Relaxed point defects in Ag3YTe3 (R-3)

Each is one defect in a periodic cell, named by the atoms that it adds and removes. Nearby atoms may have rearranged, and its site needn't be the most stable one. Unless it was free, the lattice is the bulk crystal's, which may come from another functional.

One Ag vacancy (Ag47Te48Y16, charge -1), relaxed in r2SCAN+rVV10:
111
Lattice="-7.7263 -13.3824 0 -15.4526 0 0 -7.7263 -4.4608 -14.667" pbc="T T T"
Ag -24.558 -15.788 -13.873
Ag -16.873 -15.789 -13.874
Ag -20.382 -13.425 -13.871
Ag -12.658 -13.434 -13.862
Ag -24.527 -10.96 -13.871
Ag -16.797 -10.961 -13.873
Ag -20.749 -9.066 -13.88
Ag -13.008 -9.091 -13.883
Ag -16.53 -6.736 -13.865
Ag -8.801 -6.737 -13.877
Ag -20.661 -4.265 -13.883
Ag -12.94 -4.275 -13.884
Te -21.912 -15.525 -12.6
Te -14.226 -15.516 -12.619
Te -25.62 -13.394 -12.607
Te -17.892 -13.389 -12.602
Te -21.93 -11.26 -12.621
Te -14.206 -11.263 -12.611
Te -18.09 -8.832 -12.618
Te -10.358 -8.826 -12.62
Te -21.778 -6.672 -12.599
Te -14.037 -6.7 -12.611
Te -18.073 -4.561 -12.614
Te -10.349 -4.574 -12.607
Y -27.059 -15.623 -11.012
Y -19.244 -15.625 -10.952
Y -19.309 -11.172 -10.968
Y -11.577 -11.159 -10.973
Y -23.168 -8.926 -11.03
Y -15.459 -8.933 -11.021
Y -15.446 -4.463 -10.981
Y -7.764 -4.413 -10.916
Te -24.425 -15.517 -9.38
Te -20.743 -13.395 -9.38
Te -13.01 -13.38 -9.39
Te -24.399 -11.264 -9.374
Te -16.68 -11.263 -9.376
Te -20.549 -8.83 -9.376
Te -12.829 -8.823 -9.381
Te -16.875 -6.706 -9.387
Te -9.136 -6.728 -9.387
Te -20.539 -4.585 -9.379
Te -12.834 -4.575 -9.365
Te -16.71 -15.582 -9.241
Ag -18.22 -13.418 -8.187
Ag -21.825 -15.811 -8.113
Ag -14.098 -15.821 -8.142
Ag -25.982 -13.345 -8.126
Ag -21.743 -11.006 -8.108
Ag -14.058 -10.982 -8.11
Ag -17.955 -9.146 -8.105
Ag -10.239 -9.138 -8.111
Ag -22.105 -6.664 -8.123
Ag -14.392 -6.659 -8.119
Ag -10.188 -4.37 -8.086
Ag -17.905 -4.306 -8.115
Ag -20.637 -13.577 -6.513
Ag -13.034 -13.551 -6.543
Ag -16.559 -11.295 -6.514
Ag -8.781 -11.196 -6.528
Ag -20.661 -8.738 -6.529
Ag -12.935 -8.722 -6.538
Ag -16.877 -6.875 -6.541
Ag -9.164 -6.845 -6.531
Ag -12.652 -4.499 -6.51
Ag -4.946 -4.467 -6.521
Ag -16.813 -2.033 -6.539
Te -17.983 -13.478 -5.395
Te -10.365 -13.275 -5.291
Te -21.746 -11.173 -5.271
Te -14.043 -11.142 -5.281
Te -18.067 -9.054 -5.274
Te -10.345 -9.038 -5.275
Te -14.227 -6.592 -5.283
Te -6.495 -6.599 -5.289
Te -17.894 -4.473 -5.277
Te -10.151 -4.434 -5.287
Te -14.227 -2.336 -5.283
Te -6.52 -2.339 -5.316
Y -23.188 -13.399 -3.676
Y -15.467 -13.41 -3.726
Y -19.316 -6.71 -3.694
Y -11.559 -6.645 -3.724
Y -11.569 -2.225 -3.678
Y -3.925 -2.236 -3.695
Y -15.441 -8.928 -3.624
Y -7.713 -8.935 -3.645
Te -20.554 -13.285 -2.057
Te -12.839 -13.287 -2.056
Te -16.859 -11.167 -2.053
Te -9.145 -11.161 -2.05
Te -12.806 -9.018 -2.05
Te -13.002 -4.459 -2.056
Te -5.285 -4.481 -2.06
Te -16.703 -2.341 -2.053
Te -20.539 -9.038 -2.038
Te -16.695 -6.592 -2.046
Te -8.953 -6.599 -2.047
Te -8.958 -2.339 -2.034
Ag -17.967 -13.582 -0.789
Ag -10.252 -13.589 -0.79
Ag -22.106 -11.133 -0.797
Ag -14.366 -11.097 -0.786
Ag -17.884 -8.775 -0.784
Ag -10.168 -8.763 -0.78
Ag -14.091 -6.885 -0.798
Ag -6.369 -6.904 -0.785
Ag -18.252 -4.427 -0.797
Ag -10.516 -4.433 -0.796
Ag -14.053 -2.064 -0.788
Ag -6.311 -2.079 -0.792
